Relaxed structures from a DFT study of an N vacancy near the interface of Al2O3 on GaN(0001)

They can include metastable forms and reference structures, such as a clean host or a free molecule. Learned potentials proposed many of the starting structures, and made any amorphous part.

A periodic cell (Al52Ga75H4N74O79, charge -1), relaxed in r2SCAN:
284
Lattice="11.4785 0 0 -0.4415 11.47 0 -0.3313 -0.3754 23.6772" pbc="T T T"
N 7.847 5.499 0.038
N 0.786 10.093 0.033
N 8.728 2.462 0.112
N 2.517 4.009 0.067
N 10.942 4.788 0.117
N 6.525 0.176 0.235
N 0.324 1.697 0.186
N 4.737 6.267 0.177
N 1.671 7.066 0.249
N 6.948 8.559 0.155
N 3.895 9.365 0.187
N 10.028 7.84 0.294
N 9.142 10.902 0.278
Ga 5.144 1.488 0.677
Ga 2.147 2.201 0.699
Ga 7.339 3.742 0.68
Ga 2.536 10.631 0.742
Ga 10.461 3.015 0.774
Ga 4.298 4.469 0.755
Ga 1.213 5.244 0.795
Ga 9.562 6.006 0.799
Ga 6.543 6.753 0.782
Ga 3.468 7.576 0.821
Ga 0.328 8.363 0.831
Ga 5.653 9.833 0.834
Ga 10.954 11.346 0.792
Ga 8.284 0.738 0.854
Ga 8.668 9.095 0.883
N 5.163 1.449 2.666
N 2.091 2.211 2.67
N 10.478 2.982 2.721
N 7.373 3.735 2.677
N 4.285 4.497 2.717
N 1.206 5.269 2.734
N 9.586 6.017 2.744
N 6.505 6.793 2.738
N 2.524 10.63 2.702
N 10.928 11.39 2.73
N 8.261 0.703 2.779
N 3.414 7.569 2.753
N 0.327 8.341 2.761
N 8.69 9.105 2.8
N 5.62 9.862 2.767
Ga 3.409 0.944 3.348
Ga 5.617 3.222 3.342
Ga 6.482 0.19 3.38
Ga 0.331 1.711 3.363
Ga 8.704 2.493 3.382
Ga 2.525 3.986 3.37
Ga 10.921 4.76 3.389
Ga 7.815 5.505 3.369
Ga 4.734 6.281 3.373
Ga 1.648 7.051 3.389
Ga 10.022 7.809 3.374
Ga 6.926 8.577 3.414
Ga 3.842 9.359 3.384
Ga 0.774 10.13 3.386
Ga 9.153 10.895 3.397
N 6.483 0.18 5.328
N 3.394 0.942 5.305
N 0.316 1.712 5.317
N 8.712 2.479 5.336
N 5.614 3.228 5.299
N 2.509 3.996 5.325
N 10.915 4.763 5.336
N 7.81 5.52 5.317
N 4.715 6.299 5.325
N 1.618 7.056 5.324
N 10 7.811 5.31
N 3.825 9.35 5.331
N 0.753 10.136 5.315
N 9.147 10.893 5.339
N 6.917 8.595 5.351
Ga 4.286 4.504 5.943
Ga 0.285 8.347 5.927
Ga 11.354 -0.069 5.984
Ga 8.253 0.69 5.978
Ga 5.155 1.452 5.961
Ga 2.075 2.211 5.983
Ga 10.482 2.985 5.997
Ga 7.375 3.743 5.97
Ga 1.194 5.284 6.006
Ga 9.578 6.027 5.969
Ga 6.49 6.8 5.966
Ga 3.369 7.564 5.99
Ga 8.697 9.103 5.968
Ga 5.584 9.869 5.987
Ga 2.512 10.63 5.979
N 0.219 8.392 7.827
N 11.349 -0.064 7.93
N 8.246 0.682 7.93
N 5.142 1.45 7.903
N 2.07 2.206 7.94
N 7.382 3.741 7.917
N 4.292 4.507 7.881
N 9.574 6.018 7.912
N 6.494 6.814 7.905
N 3.323 7.548 7.939
N 8.683 9.116 7.909
N 5.557 9.874 7.936
N 2.497 10.619 7.923
N 10.493 2.987 7.954
N 1.193 5.293 7.963
Ga 5.606 3.228 8.528
Ga 2.538 4.001 8.549
Ga 4.71 6.307 8.516
Ga 9.985 7.809 8.539
Ga 6.918 8.619 8.533
Ga 6.464 0.195 8.579
Ga 3.393 0.918 8.585
Ga 0.311 1.686 8.621
Ga 8.719 2.465 8.558
Ga 10.912 4.787 8.633
Ga 7.812 5.533 8.573
Ga 3.785 9.313 8.596
Ga 0.733 10.106 8.573
Ga 9.151 10.889 8.58
Ga 1.482 7.148 8.67
N 4.813 6.285 10.425
N 6.441 0.221 10.529
N 3.387 0.866 10.54
N 8.763 2.463 10.496
N 5.641 3.209 10.462
N 2.635 3.937 10.495
N 7.825 5.52 10.536
N 9.975 7.763 10.481
N 6.945 8.666 10.463
N 3.759 9.222 10.539
N 0.759 10.016 10.533
N 9.185 10.89 10.528
N 0.32 1.628 10.605
N 10.992 4.816 10.599
Ga 0.366 8.111 10.934
Ga 2.103 2.179 11.137
Ga 10.517 2.985 11.141
Ga 7.403 3.71 11.06
Ga 4.4 4.532 11.08
Ga 1.512 5.391 11.145
Ga 6.516 6.863 11.092
Ga 8.737 9.114 11.092
Ga 5.548 9.874 11.076
Ga 8.256 0.67 11.186
Ga 5.102 1.496 11.195
Ga 2.498 10.533 11.211
Ga 9.571 6.024 11.265
Ga 3.382 7.347 11.255
Ga -0.531 11.253 11.291
H 8.275 0.619 12.721
O 7.333 3.325 12.884
O 4.845 4.794 12.925
O 1.093 4.863 12.883
O 6.631 7.383 12.861
O 9.088 8.956 12.916
O 5.348 10.052 12.896
O 4.676 1.996 12.999
O 1.864 2.286 12.984
O 4.029 7.563 12.976
O 0.251 7.756 12.989
O 10.433 2.932 13.099
O 9.066 6.114 13.133
O -0.241 10.699 13.093
O 2.558 10.77 13.09
Al 8.188 7.654 13.672
Al 5.647 3.329 13.765
Al 0.605 3.399 13.752
Al 0.878 6.319 13.849
Al 5.374 8.449 13.821
Al 8.766 2.888 13.895
Al 4.109 6.087 13.931
Al 10.612 9.156 14.004
Al 4.147 10.917 13.988
Al 3.04 2.295 14.344
Al 1.149 11.048 14.301
O 2.469 6.186 14.705
O 8.712 1.322 14.77
O -0.245 5.327 14.886
Al 9.412 5.73 14.897
O 6.989 8.619 14.867
O 5.613 0.495 14.995
O 4.181 3.575 14.99
O 4.336 9.45 15.011
O 9.649 7.63 15.087
O 0.51 0.698 15.241
O 3.179 0.657 15.161
O 6.708 2.981 15.234
O 9.008 4.03 15.175
O 5.098 6.803 15.176
O 0.719 9.484 15.18
O 9.477 10.249 15.21
O 1.492 3.048 15.28
Al 10.222 0.498 15.378
Al 7.087 1.181 15.597
O 7.587 5.962 15.699
Al 7.996 9.652 15.927
Al 6.529 7.323 16.157
Al 7.493 4.239 16.285
Al 2.534 6.532 16.432
Al 4.568 0.852 16.496
Al 0.731 2.023 16.609
O 7.286 11.09 16.57
Al 4.345 3.96 16.709
Al -0.058 5.214 16.657
Al 4.146 9.197 16.692
O 10.402 1.572 16.781
O 0.819 6.732 16.836
O 2.709 8.226 16.831
Al 0.971 8.856 16.838
O 9.8 5.863 17.009
Al 9.605 7.63 16.999
O 7.982 8.301 17.096
O 6.201 1.456 17.213
O 3.847 2.357 17.279
O 5.928 4.517 17.363
O 3.205 5.208 17.391
O 5.391 8.097 17.393
O 10.747 8.901 17.429
O 0.199 3.684 17.479
O 4.038 10.784 17.49
O 8.536 3.847 17.77
Al 9.548 2.458 18.003
Al 7.167 0.354 18.082
O 1.561 1.408 18.125
O 1.549 9.79 18.43
O 8.532 1.176 18.732
Al 9.078 5.384 18.711
Al 3.294 2.301 18.954
O 9.687 7.239 19.056
Al 5.082 7.683 19.082
Al 10.281 9.309 19.104
Al 1.56 -0.062 19.151
Al 5.894 4.631 19.183
O 5.939 10.805 19.281
O -0.613 11.035 19.269
O 10.591 2.228 19.445
Al 0.341 3.502 19.351
O 2.169 3.677 19.384
Al 2.93 5.33 19.365
O 4.648 6.011 19.399
O 3.761 8.823 19.449
O 8.702 10.134 19.383
Al 4.125 10.66 19.384
O 10.717 4.974 19.465
O 1.66 6.643 19.453
O 3.407 0.586 19.605
Al 1.948 8.451 19.646
Al 9.898 0.521 19.675
O 4.821 3.261 19.67
O 7.534 5.208 19.705
Al -0.205 6.685 19.851
Al 7.135 9.679 19.876
O 6.508 8.093 19.96
O 0.114 8.517 20.096
O 1.586 -0.3 21.116
O 6.731 2.082 21.343
O 0.534 3.625 21.302
O 3.043 5.151 21.303
O 3.99 10.625 21.343
O 9.343 0.651 21.404
Al 5.235 2.938 21.546
O 5.798 4.774 21.535
O 2.042 8.639 21.473
O 3.405 2.282 21.551
O 8.957 3.859 21.577
O 10.784 6.325 21.581
O 7.245 9.763 21.646
Al 3.158 0.454 21.67
Al 7.593 5.133 21.651
O 8.015 6.92 21.736
O 4.828 7.637 21.746
Al 2.235 3.645 21.846
O 10.024 9.27 21.752
Al 0.476 9.587 21.762
Al 8.343 2.139 21.905
Al 10.606 4.518 21.91
Al 6.628 8.072 21.9
Al 4.473 5.895 21.997
Al 3.664 9.001 22.011
Al 9.619 7.534 22.147
Al 8.767 10.492 22.137
H -0.03 1.307 22.842
H 6.226 -0.231 22.891
H 1.34 6.719 22.906
N 3.078 0.514 23.647
N 5.249 2.868 23.649

A periodic cell (Al52Ga75H4N74O79, charge -1), relaxed in r2SCAN:
284
Lattice="11.4785 0 0 -0.4415 11.47 0 -0.3313 -0.3754 23.6772" pbc="T T T"
N 7.876 5.498 0.036
N 0.798 10.093 0.035
N 8.754 2.456 0.115
N 2.536 4.007 0.078
N 10.967 4.785 0.106
N 6.971 8.553 0.143
N 6.549 0.176 0.229
N 0.345 1.688 0.194
N 4.757 6.265 0.163
N 1.692 7.064 0.247
N 3.909 9.369 0.18
N 10.054 7.83 0.29
N 9.159 10.886 0.287
Ga 5.168 1.486 0.676
Ga 2.166 2.198 0.71
Ga 7.369 3.74 0.678
Ga 2.55 10.633 0.742
Ga 10.488 3.015 0.774
Ga 4.32 4.471 0.755
Ga 1.231 5.244 0.8
Ga 9.593 5.999 0.804
Ga 6.568 6.748 0.769
Ga 3.491 7.574 0.817
Ga 0.351 8.359 0.835
Ga 5.677 9.828 0.819
Ga 10.972 11.339 0.804
Ga 8.311 0.733 0.859
Ga 8.693 9.078 0.89
N 5.196 1.445 2.663
N 2.123 2.207 2.678
N 10.519 2.977 2.726
N 7.408 3.73 2.676
N 4.317 4.488 2.711
N 1.24 5.265 2.739
N 6.548 6.786 2.726
N 3.452 7.565 2.75
N 2.55 10.629 2.703
N 10.967 11.377 2.745
N 8.304 0.694 2.783
N 9.632 6.013 2.754
N 0.368 8.333 2.766
N 8.74 9.088 2.81
N 5.665 9.857 2.753
Ga 5.651 3.219 3.342
Ga 6.52 0.187 3.37
Ga 3.441 0.94 3.353
Ga 0.366 1.7 3.377
Ga 8.744 2.489 3.38
Ga 2.557 3.982 3.376
Ga 10.962 4.753 3.408
Ga 7.859 5.5 3.368
Ga 4.779 6.27 3.357
Ga 1.686 7.044 3.398
Ga 10.077 7.8 3.405
Ga 6.971 8.568 3.408
Ga 3.882 9.364 3.365
Ga 0.809 10.111 3.412
Ga 9.195 10.882 3.409
N 6.535 0.183 5.314
N 3.432 0.941 5.31
N 0.363 1.692 5.334
N 8.762 2.473 5.333
N 5.654 3.225 5.299
N 2.547 3.99 5.329
N 7.873 5.514 5.317
N 4.781 6.278 5.3
N 1.686 7.042 5.333
N 6.987 8.583 5.346
N 3.884 9.369 5.305
N 10.97 4.752 5.359
N 10.088 7.8 5.351
N 0.8 10.1 5.351
N 9.206 10.875 5.353
Ga 4.317 4.498 5.948
Ga 3.457 7.57 5.936
Ga -0.064 -0.091 6.014
Ga 8.309 0.68 5.963
Ga 5.198 1.445 5.954
Ga 2.118 2.213 6.003
Ga 10.531 2.97 6.008
Ga 7.42 3.737 5.96
Ga 1.25 5.281 6.041
Ga 9.635 6.019 5.995
Ga 6.545 6.788 5.954
Ga 0.378 8.308 6.021
Ga 8.77 9.082 5.988
Ga 5.65 9.866 5.958
Ga 2.558 10.627 5.984
N 3.494 7.589 7.841
N 8.317 0.667 7.907
N 5.185 1.443 7.895
N 7.421 3.734 7.905
N 4.302 4.503 7.891
N 9.633 6.012 7.945
N 6.562 6.801 7.892
N 8.793 9.075 7.936
N 5.659 9.879 7.897
N 2.543 10.625 7.93
N -0.048 -0.106 7.971
N 2.109 2.214 7.964
N 10.541 2.962 7.968
N 1.247 5.299 8.001
N 0.391 8.294 7.961
Ga 6.533 0.196 8.54
Ga 8.751 2.452 8.543
Ga 5.633 3.232 8.505
Ga 4.778 6.3 8.483
Ga 6.997 8.602 8.511
Ga 3.885 9.356 8.534
Ga 3.429 0.928 8.592
Ga 0.365 1.666 8.649
Ga 2.544 4.006 8.626
Ga 10.962 4.767 8.644
Ga 7.859 5.523 8.566
Ga 10.118 7.778 8.607
Ga 0.811 10.05 8.646
Ga 9.212 10.872 8.579
Ga 1.793 7.095 8.772
N 5.616 3.24 10.429
N 4.756 6.298 10.408
N 6.996 8.645 10.441
N 6.5 0.222 10.475
N 3.408 0.897 10.545
N 8.709 2.426 10.475
N 7.787 5.528 10.523
N 3.858 9.363 10.474
N 9.222 10.874 10.522
N 0.35 1.617 10.646
N 2.559 3.954 10.597
N 10.842 4.71 10.603
N 10.1 7.731 10.573
N 0.81 9.965 10.632
Ga 7.374 3.711 11.046
Ga 3.321 7.523 10.967
Ga 5.629 9.899 11.038
Ga 5.172 1.489 11.142
Ga 4.351 4.54 11.065
Ga 6.473 6.866 11.083
Ga 8.775 9.099 11.091
Ga 8.272 0.643 11.175
Ga 10.434 2.885 11.151
Ga 2.556 10.586 11.227
Ga 2.139 2.156 11.256
Ga 9.51 5.997 11.272
Ga -0.512 11.262 11.305
Ga 0.325 8.201 11.392
Ga 1.084 4.819 11.582
O 1.458 6.665 11.95
H 8.296 0.605 12.71
O 6.587 7.406 12.843
O 3.94 7.557 12.787
O 4.902 1.823 12.933
O 7.289 3.387 12.875
O 4.739 4.742 12.922
O 9.012 9.051 12.932
O 5.373 10.05 12.86
O 1.837 2.321 13.129
O 10.318 2.907 13.088
O 9.005 6.17 13.112
O -0.293 10.819 13.123
O 2.557 10.892 13.115
O 0.067 8.056 13.324
Al 5.577 3.266 13.736
Al 0.444 3.562 13.713
Al 0.881 6.514 13.706
Al 8.14 7.718 13.672
Al 4.037 6.127 13.815
Al 5.287 8.427 13.762
Al 8.671 2.893 13.893
Al 4.199 10.954 13.887
Al 10.505 9.334 14.083
Al 1.559 -0.216 14.313
O -0.261 5.313 14.618
O 2.407 6.167 14.613
Al 2.733 2.453 14.656
O 8.59 1.333 14.778
Al 9.346 5.765 14.868
O 6.927 8.643 14.869
O 4.24 9.457 14.927
O 4.105 3.535 15.013
O 5.03 6.873 15.044
O 5.469 0.491 15.065
O 9.535 7.644 15.101
O 0.344 0.89 15.16
O 6.648 2.988 15.229
O 8.998 4.036 15.16
O 2.945 0.813 15.321
O 0.699 9.791 15.283
O 9.399 10.277 15.259
Al 10.09 0.535 15.371
O 1.236 3.265 15.388
Al 6.972 1.181 15.626
O 7.5 5.94 15.66
Al 7.919 9.642 15.977
Al 6.463 7.317 16.101
Al 7.468 4.235 16.277
Al 2.43 6.472 16.389
Al 4.434 0.854 16.532
Al -0.103 4.967 16.454
Al 4.041 9.163 16.608
O 7.202 11.097 16.59
Al 0.542 1.962 16.663
Al 4.361 3.963 16.725
O 2.548 8.212 16.768
O 10.259 1.384 16.893
O 9.79 5.798 16.884
O 0.799 6.351 16.863
Al 0.982 9.164 16.874
Al 9.599 7.581 16.986
O 7.949 8.269 17.108
O 6.104 1.457 17.243
O 3.788 2.396 17.33
O 5.294 8.066 17.327
O 5.931 4.518 17.374
O 3.265 5.245 17.362
O 10.785 8.851 17.414
O -0.106 3.525 17.506
O 3.942 10.74 17.456
O 8.496 3.824 17.758
Al 7.114 0.389 18.107
O 1.436 1.388 18.116
Al 9.546 2.467 18.051
O 1.551 9.863 18.48
Al 9.089 5.35 18.657
O 8.457 1.205 18.804
Al 3.361 2.359 19.041
O 9.689 7.177 18.961
Al 5.055 7.679 19.039
Al 10.265 9.298 19.079
Al 1.513 -0.008 19.203
Al 5.913 4.649 19.194
O 2.141 3.695 19.312
Al 2.915 5.345 19.323
O 8.671 10.109 19.333
Al 4.063 10.64 19.345
O 5.881 10.787 19.259
O -0.644 11.007 19.307
Al 0.311 3.451 19.367
O 4.647 6.009 19.407
O 1.66 6.648 19.448
O 3.723 8.798 19.423
O 10.551 2.188 19.526
O 10.7 4.932 19.48
O 3.381 0.612 19.587
Al 1.918 8.444 19.646
Al 9.848 0.493 19.677
O 4.854 3.272 19.695
O 7.557 5.203 19.698
Al -0.205 6.65 19.793
Al 7.102 9.678 19.849
O 6.479 8.088 19.927
O 0.087 8.493 20.062
O 1.566 -0.271 21.136
O 0.553 3.61 21.302
O 3.047 5.14 21.287
O 3.955 10.619 21.313
O 9.324 0.616 21.418
O 6.739 2.072 21.364
O 3.401 2.293 21.519
O 5.818 4.784 21.535
O 10.788 6.321 21.549
O 2.018 8.654 21.466
Al 5.262 2.949 21.573
O 8.966 3.848 21.582
Al 7.618 5.133 21.639
O 7.241 9.752 21.622
Al 3.155 0.46 21.673
O 8.026 6.925 21.717
O 4.823 7.644 21.743
O 10.025 9.261 21.748
Al 0.46 9.599 21.764
Al 8.359 2.126 21.903
Al 2.24 3.655 21.87
Al 10.617 4.515 21.887
Al 6.628 8.066 21.881
Al 4.477 5.897 21.976
Al 3.65 9 22.002
Al 9.636 7.523 22.143
Al 8.759 10.469 22.147
H 6.257 -0.221 22.885
H -0.006 1.293 22.85
H 1.354 6.716 22.904
N 3.099 0.519 23.645
N 5.267 2.869 23.647

A periodic cell (Al52Ga75H4N74O79, charge -2, net moment 1 μB), relaxed in r2SCAN:
284
Lattice="11.4785 0 0 -0.4415 11.47 0 -0.3313 -0.3754 23.6772" pbc="T T T"
N 7.88 5.5 0.032
N 0.802 10.098 0.026
N 8.755 2.461 0.106
N 2.536 4.008 0.078
N 10.971 4.791 0.108
N 6.972 8.556 0.142
N 6.548 0.179 0.227
N 0.345 1.695 0.188
N 4.76 6.269 0.159
N 1.696 7.067 0.245
N 3.913 9.371 0.186
N 10.061 7.835 0.271
N 9.165 10.894 0.272
Ga 5.167 1.492 0.678
Ga 2.166 2.198 0.711
Ga 7.369 3.744 0.68
Ga 2.551 10.636 0.745
Ga 10.487 3.018 0.774
Ga 4.321 4.475 0.756
Ga 1.234 5.248 0.805
Ga 9.593 6.008 0.8
Ga 6.568 6.75 0.773
Ga 3.492 7.575 0.821
Ga 0.353 8.365 0.83
Ga 5.679 9.833 0.826
Ga 10.975 11.346 0.8
Ga 8.31 0.737 0.852
Ga 8.698 9.084 0.878
N 5.185 1.453 2.665
N 2.112 2.212 2.679
N 10.504 2.983 2.725
N 7.396 3.736 2.679
N 4.307 4.497 2.715
N 1.23 5.271 2.744
N 6.534 6.79 2.733
N 2.544 10.633 2.707
N 10.954 11.385 2.741
N 8.29 0.701 2.777
N 9.617 6.02 2.75
N 3.441 7.568 2.757
N 0.357 8.336 2.765
N 8.727 9.094 2.801
N 5.653 9.863 2.76
Ga 5.639 3.226 3.35
Ga 6.508 0.195 3.373
Ga 3.431 0.948 3.357
Ga 0.354 1.709 3.377
Ga 8.729 2.494 3.384
Ga 2.549 3.985 3.378
Ga 10.946 4.758 3.404
Ga 7.847 5.504 3.375
Ga 4.766 6.275 3.372
Ga 1.675 7.048 3.405
Ga 10.061 7.805 3.399
Ga 6.959 8.573 3.41
Ga 3.872 9.366 3.376
Ga 0.797 10.12 3.403
Ga 9.179 10.889 3.403
N 6.51 0.191 5.321
N 3.414 0.949 5.316
N 0.341 1.705 5.336
N 8.736 2.479 5.341
N 5.631 3.235 5.311
N 2.53 3.994 5.336
N 7.851 5.52 5.329
N 4.755 6.287 5.326
N 10.056 7.804 5.348
N 3.864 9.364 5.326
N 0.779 10.111 5.343
N 9.174 10.884 5.348
N 10.945 4.756 5.356
N 1.661 7.043 5.354
N 6.96 8.59 5.351
Ga 11.382 -0.08 5.994
Ga 8.279 0.689 5.976
Ga 5.178 1.456 5.966
Ga 2.097 2.22 6.012
Ga 10.502 2.979 6.015
Ga 7.395 3.742 5.977
Ga 4.295 4.502 5.971
Ga 1.219 5.263 6.032
Ga 9.615 6.019 6.005
Ga 6.526 6.796 5.965
Ga 3.432 7.574 5.959
Ga 0.338 8.327 5.99
Ga 8.74 9.092 5.983
Ga 5.632 9.879 5.969
Ga 2.538 10.638 5.981
N -0.095 -0.1 7.941
N 8.27 0.677 7.926
N 5.156 1.46 7.911
N 7.387 3.742 7.926
N 4.269 4.513 7.921
N 6.527 6.814 7.909
N 3.425 7.585 7.906
N 0.333 8.319 7.939
N 8.752 9.086 7.93
N 5.627 9.896 7.916
N 2.522 10.637 7.927
N 2.079 2.229 7.974
N 10.504 2.979 7.973
N 1.204 5.28 8.01
N 9.612 6.008 7.958
Ga 5.602 3.242 8.54
Ga 4.752 6.301 8.508
Ga 6.964 8.619 8.524
Ga 3.858 9.376 8.547
Ga 6.488 0.22 8.585
Ga 3.401 0.944 8.599
Ga 0.321 1.67 8.625
Ga 8.724 2.459 8.568
Ga 7.835 5.529 8.577
Ga 1.671 7.073 8.559
Ga 10.059 7.785 8.597
Ga 0.779 10.086 8.614
Ga 9.171 10.882 8.575
Ga 2.516 4.009 8.687
Ga 10.928 4.759 8.716
N 4.746 6.325 10.431
N 6.435 0.274 10.542
N 3.37 0.915 10.546
N 8.694 2.433 10.497
N 5.587 3.262 10.473
N 7.789 5.534 10.534
O 1.759 7.284 10.457
N 10.078 7.745 10.549
N 6.974 8.662 10.455
N 3.871 9.395 10.482
N 9.17 10.88 10.516
N 0.289 1.594 10.585
N 0.79 10.021 10.569
N 2.545 3.96 10.65
N 10.833 4.707 10.671
Ga 7.366 3.717 11.049
Ga 4.309 4.566 11.106
Ga 6.494 6.863 11.082
Ga 3.509 7.623 11.1
Ga 8.763 9.1 11.086
Ga 5.633 9.934 11.078
Ga 8.244 0.667 11.2
Ga 5.067 1.55 11.21
Ga 2.038 2.167 11.229
Ga 10.445 2.896 11.198
Ga 2.533 10.602 11.202
Ga -0.546 11.263 11.242
Ga 9.536 6.003 11.284
Ga 0.327 8.25 11.285
Ga 1.041 4.678 11.908
H 8.222 0.552 12.732
O 6.592 7.388 12.842
O 7.243 3.37 12.878
O 4.759 4.841 12.934
O 3.873 7.554 12.902
O 9.059 9.009 12.916
O 5.378 9.977 12.905
O 4.602 2.093 13.019
O -0.267 10.747 13.033
O 1.896 1.645 13.098
O 10.206 2.655 13.104
O 9.004 6.163 13.12
O 2.618 10.72 13.089
O 0.231 7.979 13.188
Al 0.484 2.699 13.71
Al 0.857 6.342 13.707
Al 8.155 7.705 13.668
Al 5.595 3.405 13.775
Al 5.326 8.358 13.816
Al 8.61 2.863 13.93
Al 3.975 6.103 13.92
Al 10.58 9.292 14.034
Al 4.173 10.792 13.966
Al 1.589 -0.137 14.124
Al 3.069 2.304 14.375
O 2.376 6.168 14.735
O 8.556 1.31 14.822
O -0.297 5.457 14.783
O 0.226 1.058 14.875
Al 9.37 5.764 14.861
O 6.958 8.611 14.868
O 5.474 0.485 14.985
O 4.179 3.615 15.023
O 4.294 9.375 15.012
O 5.071 6.845 15.059
O 9.572 7.675 15.096
O 6.687 2.982 15.226
O 1.508 3.065 15.228
O 9.007 4.034 15.152
O 0.681 9.903 15.24
O 9.424 10.275 15.209
Al 10.066 0.53 15.341
O 3.022 0.719 15.279
Al 6.954 1.153 15.614
O 7.516 5.932 15.654
Al 7.96 9.624 15.947
Al 6.489 7.301 16.126
Al 7.494 4.231 16.287
Al 4.439 0.825 16.519
Al -0.17 5.057 16.517
Al 2.354 6.474 16.488
Al 0.681 1.999 16.552
O 7.2 11.05 16.567
Al 4.349 3.978 16.738
Al 4.04 9.12 16.685
O 2.504 8.23 16.779
Al 0.979 9.261 16.842
O 10.388 1.335 16.857
O 9.723 5.825 16.936
Al 9.619 7.608 16.993
O 0.764 6.354 17.096
O 7.962 8.27 17.107
O 6.111 1.412 17.217
O 3.828 2.386 17.318
O -0.025 3.525 17.402
O 5.945 4.51 17.382
O 3.269 5.258 17.41
O 5.305 8.02 17.357
O 10.793 8.897 17.395
O 3.97 10.728 17.466
O 8.538 3.793 17.751
O 1.489 1.344 18.022
Al 9.616 2.436 17.969
Al 7.146 0.36 18.08
O 1.573 9.888 18.468
O 8.509 1.189 18.725
Al 9.094 5.348 18.661
Al 3.396 2.353 19.023
O 9.718 7.226 18.979
Al 5.075 7.667 19.074
Al 10.278 9.288 19.086
Al 1.528 0.006 19.18
Al 5.931 4.643 19.2
Al 0.336 3.469 19.329
O 2.16 3.673 19.302
O 8.687 10.116 19.325
O 5.908 10.796 19.262
O -0.624 11.006 19.307
O 10.736 4.944 19.408
Al 2.94 5.332 19.35
O 4.673 6 19.439
O 3.746 8.808 19.4
Al 4.089 10.652 19.353
O 10.597 2.192 19.465
O 1.719 6.654 19.511
O 3.401 0.62 19.584
Al 1.942 8.46 19.636
Al 9.873 0.5 19.65
O 4.868 3.27 19.694
O 7.575 5.204 19.692
Al -0.161 6.656 19.757
O 6.505 8.091 19.935
Al 7.124 9.681 19.852
O 0.126 8.501 20.047
O 1.581 -0.255 21.124
O 6.752 2.081 21.349
O 0.561 3.624 21.281
O 3.072 5.114 21.291
O 3.976 10.624 21.31
O 9.336 0.631 21.389
O 3.415 2.292 21.525
O 5.838 4.782 21.532
O 10.797 6.311 21.516
O 2.041 8.681 21.459
Al 5.271 2.949 21.579
O 8.986 3.853 21.57
Al 7.632 5.136 21.647
O 7.259 9.758 21.622
Al 3.166 0.465 21.673
O 8.038 6.927 21.714
O 4.831 7.649 21.731
O 10.042 9.266 21.722
Al 0.479 9.613 21.753
Al 8.369 2.133 21.898
Al 2.245 3.643 21.873
Al 10.634 4.517 21.899
Al 6.643 8.071 21.886
Al 4.493 5.896 21.972
Al 3.665 9.01 22.013
Al 9.655 7.523 22.119
Al 8.78 10.482 22.132
H -0.004 1.3 22.843
H 6.252 -0.221 22.882
H 1.36 6.716 22.901
N 3.102 0.519 23.642
N 5.27 2.873 23.642
